Relaxed surfaces of AgAl3P2Te2 (P-4m2)

Miller indices refer to the conventional cell with roughly a = 4.0 Å, c = 12.2 Å. A slab's termination, or an adsorbate's site, needn't be the most stable one. Unless it was free, the lattice is the bulk crystal's, which may come from another functional.

A (001) slab (4 Ag, 12 Al, 8 P and 8 Te atoms), relaxed in r2SCAN+rVV10 with the first 18 atoms held:
32
Lattice="5.7123 0 0 0 5.7123 0 0 0 38.8676" pbc="T T F"
Al 0 0 13.317
Al 2.856 2.856 13.317
P 4.284 1.428 14.623
P 1.428 4.284 14.623
Al 2.856 0 15.931
Al 0 2.856 15.931
Te 1.428 1.428 17.561
Te 4.284 4.284 17.561
Ag 0 0 19.434
Ag 2.856 2.856 19.434
Te 4.284 1.428 21.306
Te 1.428 4.284 21.306
Al 2.856 0 22.936
Al 0 2.856 22.936
P 1.428 1.428 24.244
P 4.284 4.284 24.244
Al 0 0 25.551
Al 2.856 2.856 25.551
Ag 0 0 8.202
Te 4.025 1.687 9.058
Te 1.687 4.025 9.058
Al 2.856 0 10.699
Al 0 2.856 10.699
P 1.414 1.414 12.011
P 4.298 4.298 12.011
P 4.271 1.442 26.857
P 1.442 4.271 26.857
Al 2.856 0 28.168
Al 0 2.856 28.168
Te 1.169 1.169 29.81
Te 4.543 4.543 29.81
Ag 2.856 2.856 30.666
